Relaxed structures from a DFT study of one Li atom on free-standing monolayer 1H-TaS2 with O in place of one S of the upper face

They can include metastable forms and reference structures, such as a clean host or a free molecule. Learned potentials proposed many of the starting structures, and made any amorphous part.

A slab (LiOS31Ta16), relaxed in rev-vdW-DF2:
49
Lattice="13.3021 0 0 -6.6511 11.52 0 0 0 17" pbc="T T F"
S 0.008 0.001 6.344
S 11.61 2.894 6.518
S 9.962 5.749 6.546
S -1.651 8.649 6.543
S 1.647 8.642 6.534
S 5.001 8.623 6.528
S 8.305 8.624 6.519
S 3.325 0.03 6.585
S 6.647 0.014 6.555
S 9.959 0.022 6.559
S 1.694 2.868 6.558
S 4.98 2.882 6.602
S 8.312 2.884 6.586
S 3.341 5.743 6.558
S 0.004 5.767 6.567
S 6.648 5.756 6.614
Ta 11.735 0.941 8.006
Ta 6.66 9.678 8.002
Ta 1.543 0.914 8.079
Ta 8.288 0.963 8.141
Ta -0.007 3.801 8.084
Ta 9.987 3.853 8.132
Ta -1.699 6.73 8.108
Ta 1.705 6.734 8.111
Ta 4.959 6.745 8.139
Ta 8.357 6.742 8.133
Ta -3.336 9.574 8.094
Ta 0.007 9.621 8.113
Ta 3.328 9.576 8.075
Ta 5.02 0.953 8.153
Ta 6.661 3.816 8.171
Ta 3.313 3.855 8.152
O 6.615 11.492 9.132
S 3.253 0.008 9.649
S 10.061 0.001 9.645
S 0.003 5.75 9.639
S 1.637 2.821 9.668
S 11.664 2.81 9.651
S 4.965 2.875 9.719
S 8.342 2.874 9.714
S -3.321 5.759 9.71
S 3.321 5.765 9.716
S 6.652 5.785 9.686
S -1.664 8.652 9.671
S 1.671 8.653 9.67
S 5.032 8.717 9.667
S 8.256 8.714 9.652
S 0.005 11.506 9.724
Li 5.647 10.969 10.656

A slab (LiOS31Ta16), relaxed in rev-vdW-DF2:
49
Lattice="13.3021 0 0 -6.6511 11.52 0 0 0 17" pbc="T T F"
S -0.002 0.017 6.311
S 3.324 0.033 6.541
S 6.647 0.017 6.53
S 9.965 0.033 6.542
S 1.69 2.874 6.525
S 11.609 2.876 6.536
S 3.34 5.745 6.531
S 9.961 5.748 6.533
S -0.004 5.762 6.547
S -1.652 8.643 6.507
S 1.644 8.644 6.515
S 4.979 8.615 6.466
S 8.314 8.62 6.478
S 4.982 2.886 6.58
S 8.312 2.885 6.573
S 6.646 5.758 6.581
Ta 6.638 9.666 7.918
Ta 1.552 0.917 8.036
Ta 11.744 0.906 8.037
Ta 3.343 9.583 8.049
Ta 5.004 0.95 8.121
Ta 8.291 0.957 8.122
Ta 0.009 3.803 8.073
Ta 6.655 3.838 8.148
Ta 3.304 3.861 8.126
Ta 9.978 3.862 8.125
Ta -1.696 6.738 8.087
Ta 1.703 6.728 8.087
Ta 8.338 6.746 8.106
Ta 4.962 6.755 8.107
Ta -3.328 9.584 8.051
Ta -0.006 9.621 8.084
O 6.651 11.46 9.102
S 3.248 0.002 9.621
S 10.041 0.003 9.619
S 1.641 2.809 9.648
S 11.658 2.813 9.636
S -0.003 5.755 9.622
S -1.674 8.659 9.645
S 1.668 8.661 9.635
S 5.042 8.737 9.627
S 8.252 8.741 9.616
S 4.965 2.873 9.688
S 8.331 2.872 9.695
S -3.33 5.774 9.687
S 3.328 5.771 9.689
S 6.646 5.795 9.667
S -0.005 11.507 9.693
Li 6.663 10.43 10.689

A slab (LiOS31Ta16), relaxed in rev-vdW-DF2:
49
Lattice="13.3021 0 0 -6.6511 11.52 0 0 0 17" pbc="T T F"
S -6.636 11.504 6.311
S 6.643 0.008 6.529
S 9.942 0.004 6.495
S 1.692 2.866 6.527
S 11.61 2.9 6.483
S 3.34 5.743 6.535
S 9.958 5.748 6.532
S 0 5.77 6.53
S -1.66 8.637 6.533
S 1.646 8.629 6.517
S 5.011 8.618 6.525
S 8.29 8.62 6.54
S 3.327 0.021 6.551
S 4.984 2.877 6.588
S 8.311 2.878 6.566
S 6.648 5.755 6.6
Ta 11.708 0.923 7.92
Ta 1.556 0.908 8.037
Ta -0.005 3.817 8.049
Ta 6.645 9.705 8.033
Ta 5.02 0.933 8.13
Ta 8.298 0.945 8.111
Ta 3.308 3.85 8.126
Ta 9.984 3.843 8.111
Ta -1.692 6.707 8.093
Ta 1.691 6.713 8.088
Ta 4.955 6.73 8.127
Ta 8.356 6.716 8.131
Ta -3.33 9.587 8.084
Ta 0.004 9.62 8.094
Ta 3.327 9.587 8.051
Ta 6.67 3.811 8.155
O 13.251 0.019 9.106
S 3.244 0.012 9.633
S 1.625 2.815 9.636
S 11.686 2.78 9.617
S 0.004 5.738 9.627
S 1.675 8.64 9.642
S 5.023 8.703 9.637
S 8.255 8.699 9.641
S 3.431 11.518 9.607
S 4.962 2.869 9.691
S 8.346 2.857 9.692
S -3.314 5.744 9.7
S 3.313 5.757 9.697
S 6.645 5.777 9.68
S -1.665 8.639 9.652
S 0.011 11.504 9.702
Li 12.347 0.524 10.689

A slab (LiOS31Ta16), relaxed in rev-vdW-DF2:
49
Lattice="13.3021 0 0 -6.6511 11.52 0 0 0 17" pbc="T T F"
S -6.645 11.512 6.347
S 1.701 2.884 6.508
S 3.353 5.739 6.545
S -1.64 8.633 6.528
S 1.663 8.64 6.548
S 5.006 8.611 6.509
S 8.308 8.618 6.535
S 3.345 0.014 6.555
S 6.662 0.007 6.559
S 9.985 0.021 6.582
S 5 2.879 6.588
S 8.328 2.874 6.595
S 11.62 2.862 6.564
S 6.661 5.747 6.607
S 9.972 5.739 6.56
S 0.004 5.758 6.563
Ta 1.582 0.947 8.009
Ta 6.637 9.671 8.004
Ta 11.768 0.901 8.079
Ta 5.018 0.954 8.138
Ta 0.034 3.792 8.084
Ta 3.316 3.841 8.131
Ta 9.988 3.845 8.149
Ta -1.681 6.728 8.109
Ta 1.714 6.71 8.106
Ta 4.965 6.738 8.132
Ta 8.347 6.727 8.136
Ta -3.308 9.572 8.075
Ta 0.001 9.606 8.111
Ta 3.367 9.569 8.091
Ta 8.299 0.952 8.152
Ta 6.662 3.813 8.168
O -6.599 11.483 9.13
S 0.006 5.741 9.64
S -3.402 11.512 9.646
S 3.404 11.518 9.648
S -1.626 2.816 9.66
S 1.649 2.803 9.661
S 4.971 2.869 9.708
S 8.344 2.867 9.722
S 3.334 5.749 9.707
S -3.311 5.761 9.71
S 6.657 5.776 9.689
S -1.663 8.644 9.672
S 1.676 8.644 9.66
S -5.022 8.71 9.66
S 5.053 8.699 9.661
S 0.001 11.499 9.715
Li -5.64 10.941 10.653

A slab (LiOS31Ta16), relaxed in rev-vdW-DF2:
49
Lattice="13.3021 0 0 -6.6511 11.52 0 0 0 17" pbc="T T F"
Li 6.68 9.489 6.159
S -0.004 0.006 7.449
S 1.678 2.871 7.649
S 3.321 0.019 7.652
S 6.654 0.015 7.664
S 9.963 0.029 7.66
S 4.988 2.878 7.721
S 8.311 2.876 7.696
S 11.618 2.875 7.692
S -0.014 5.771 7.66
S 3.339 5.758 7.664
S 6.645 5.768 7.702
S 9.97 5.76 7.671
S -1.667 8.633 7.661
S 1.657 8.643 7.692
S 5 8.621 7.667
S 8.297 8.631 7.706
Ta 1.6 0.928 9.174
Ta 11.706 0.891 9.191
Ta 0.033 3.846 9.217
Ta -1.673 6.715 9.239
Ta 1.672 6.679 9.233
Ta -3.29 9.632 9.23
Ta -0.036 9.628 9.235
Ta 3.349 9.627 9.218
Ta 6.618 9.728 9.236
Ta 4.989 0.913 9.25
Ta 8.3 0.947 9.252
Ta 6.673 3.847 9.273
Ta 3.292 3.863 9.252
Ta 9.957 3.868 9.26
Ta 4.968 6.695 9.265
Ta 8.329 6.671 9.272
O 0.026 0.022 10.182
S 3.247 0.018 10.783
S 10.029 0.019 10.781
S 1.635 2.815 10.782
S 11.665 2.825 10.758
S 4.968 2.868 10.794
S 8.325 2.862 10.826
S -3.308 5.764 10.841
S -0.01 5.755 10.797
S 3.316 5.761 10.833
S 6.64 5.777 10.832
S -1.672 8.636 10.804
S 1.668 8.646 10.763
S 5.019 8.668 10.777
S 8.281 8.685 10.754
S 0.003 11.518 10.828

A slab (LiOS31Ta16), relaxed in rev-vdW-DF2:
49
Lattice="13.3021 0 0 -6.6511 11.52 0 0 0 17" pbc="T T F"
Li -4.873 10.513 6.189
S 13.279 0.013 7.409
S 6.651 0.007 7.642
S 1.686 2.878 7.63
S 11.603 2.884 7.639
S 3.332 5.75 7.639
S 9.967 5.748 7.64
S -1.662 8.645 7.633
S 1.646 8.648 7.644
S 5.001 8.626 7.627
S 8.287 8.616 7.637
S 3.333 0.034 7.661
S 9.96 0.024 7.658
S 4.981 2.887 7.68
S 8.31 2.885 7.665
S -0.01 5.766 7.661
S 6.645 5.759 7.697
Ta 1.543 0.947 9.173
Ta 11.722 0.93 9.157
Ta 5.036 0.965 9.238
Ta 8.279 0.97 9.231
Ta 0.007 3.802 9.184
Ta 3.314 3.858 9.232
Ta 9.963 3.855 9.228
Ta -1.701 6.734 9.21
Ta 1.697 6.72 9.207
Ta 4.95 6.732 9.232
Ta 8.348 6.707 9.235
Ta -3.319 9.576 9.209
Ta -0.013 9.617 9.213
Ta 3.344 9.583 9.188
Ta 6.618 9.699 9.162
Ta 6.662 3.815 9.253
O 6.652 11.504 10.146
S 3.256 0.017 10.718
S 10.034 0.012 10.73
S 11.65 2.827 10.745
S -0.008 5.749 10.738
S 8.257 8.695 10.731
S 1.644 2.83 10.764
S 4.963 2.879 10.8
S 8.33 2.875 10.809
S -3.318 5.757 10.807
S 3.313 5.761 10.808
S 6.644 5.78 10.781
S -1.669 8.647 10.78
S 1.662 8.652 10.76
S 5.028 8.691 10.762
S 0.002 11.507 10.811
